Relaxed structures from a DFT study of interstitial O in AlN (P63mc)

They can include metastable forms, forms that only their symmetry keeps from distorting, and reference structures, such as a clean host or a free molecule. Many lattices were held, and may come from another functional. Learned potentials proposed many of the starting structures, and made any amorphous part.

A supercell with the defect (80 Al, 80 N and 1 O atoms, charge -1, net moment 1 μB), relaxed in HSE06:
161
Lattice="-12.4285 0 0 6.2142 -5.3817 9.9579 -1.5536 13.4542 0" pbc="T T T"
Al -3.1 1.761 0.008
Al -6.228 7.143 0.022
Al -7.781 9.859 0.014
Al -4.715 9.941 0.014
Al -6.171 12.473 0.016
Al -12.393 12.565 0.005
Al -9.338 12.562 0.024
Al -2.9 12.682 0.145
N -4.419 11.799 0.318
N -10.853 -0.894 1.908
N -7.789 -0.893 1.923
N -9.317 1.787 1.889
N -6.212 1.798 1.895
N -3.102 1.787 1.912
N 0.019 1.817 1.891
N -10.868 4.49 1.891
N -7.764 4.476 1.887
N -4.657 4.48 1.901
N -1.559 4.481 1.877
N -6.23 7.141 1.922
N -9.325 7.172 1.896
N -3.114 7.174 1.886
N -0.007 7.178 1.893
N -10.879 9.87 1.895
N -7.784 9.857 1.921
N -1.572 9.879 1.897
N -4.741 -0.876 1.971
N -4.688 9.783 1.969
N -1.422 -0.815 2.055
Al -4.651 11.665 2.352
Al -10.872 0.901 2.493
Al -7.762 0.897 2.491
Al -4.67 0.891 2.506
Al -9.31 3.577 2.459
Al -6.211 3.585 2.484
Al -3.107 3.585 2.489
Al -0.003 3.599 2.465
Al -10.878 6.284 2.471
Al -7.778 6.263 2.489
Al -4.662 6.276 2.492
Al -1.572 6.273 2.458
Al -6.233 8.942 2.507
Al -9.331 8.966 2.487
Al -3.123 8.961 2.503
Al -0.013 8.984 2.459
Al -10.872 11.661 2.503
Al -7.791 11.656 2.511
Al -1.506 11.656 2.55
Al -1.529 0.951 2.551
N -3.099 -1.791 4.35
N -9.297 3.57 4.343
N -0.016 3.583 4.349
N -1.576 6.267 4.345
N -0.004 8.997 4.344
N -9.321 -1.792 4.403
N -6.229 -1.805 4.416
N 0.024 -1.8 4.434
N -7.762 0.896 4.394
N -4.658 0.912 4.409
N -1.548 0.93 4.436
N 1.552 0.903 4.396
N -6.212 3.59 4.388
N -3.106 3.595 4.393
N -7.778 6.271 4.391
N -4.663 6.278 4.394
N 1.544 6.275 4.378
N -9.333 8.963 4.391
N -6.233 8.957 4.411
N -3.096 8.959 4.404
Al -4.648 -0.905 4.943
Al 1.559 4.44 4.884
Al -0.043 7.202 4.884
Al -4.663 9.875 4.943
Al -7.767 -0.897 4.989
Al -1.558 -0.895 4.95
Al 1.562 -0.89 5.001
Al -9.316 1.792 4.976
Al -6.212 1.797 4.985
Al -3.109 1.807 4.999
Al 0.006 1.813 5.008
Al -7.768 4.479 4.973
Al -4.659 4.486 4.982
Al -1.548 4.491 4.981
Al -9.324 7.175 4.963
Al -6.218 7.169 4.982
Al -3.104 7.168 4.99
Al -7.776 9.859 4.986
Al -1.552 9.862 4.992
Al 1.546 9.865 4.976
N 1.579 4.398 6.728
N -0.063 7.238 6.731
N -6.222 -3.599 6.886
N -3.106 -3.59 6.864
N 0 -3.584 6.888
N 3.108 -3.59 6.876
N -7.77 -0.896 6.889
N -4.657 -0.897 6.864
N -1.552 -0.893 6.87
N 1.56 -0.891 6.894
N -6.217 1.798 6.885
N -3.107 1.803 6.894
N 0.005 1.811 6.9
N 3.113 1.787 6.876
N -7.767 4.486 6.874
N -4.66 4.483 6.883
N -1.54 4.493 6.883
N -9.358 7.154 6.883
N -6.222 7.169 6.88
N -3.099 7.164 6.887
Al 1.456 6.222 7.162
Al -3.103 -1.795 7.449
Al 3.098 3.59 7.443
Al -6.209 -1.794 7.452
Al -0.002 -1.793 7.462
Al 3.107 -1.801 7.474
Al -7.77 0.899 7.47
Al -4.66 0.897 7.46
Al -1.547 0.902 7.465
Al 1.551 0.905 7.478
Al -6.217 3.593 7.473
Al -3.096 3.598 7.475
Al 0.026 3.628 7.519
Al -7.781 6.279 7.473
Al -4.655 6.28 7.47
Al -1.511 6.283 7.512
Al -6.21 8.968 7.457
Al -3.107 8.961 7.462
Al -0.002 8.959 7.451
Al 3.098 8.958 7.476
O 0.726 5.793 8.673
N 3.065 3.631 9.344
N -4.649 -4.477 9.364
N -1.553 -4.485 9.367
N 1.577 -4.54 9.353
N 4.705 -4.447 9.37
N -6.206 -1.768 9.355
N -3.109 -1.796 9.358
N 0.009 -1.813 9.366
N 3.107 -1.815 9.371
N -4.669 0.905 9.364
N -1.565 0.872 9.368
N 1.551 0.885 9.376
N 4.643 0.911 9.368
N -0.037 3.516 9.424
N -6.237 3.6 9.374
N -3.124 3.582 9.373
N -7.723 6.303 9.368
N -4.662 6.279 9.368
N -1.623 6.283 9.419
Al -3.096 -3.586 9.949
Al 0.022 -3.621 9.948
Al -4.654 -0.885 9.944
Al -1.547 -0.914 9.946
Al 4.652 -0.893 9.941
Al -6.226 1.802 9.947
Al -3.107 1.791 9.949
Al 3.081 1.827 9.947
Al -6.185 -3.548 9.95
Al 1.558 -0.909 9.956
Al -4.669 4.489 9.954
Al 4.625 4.51 9.956
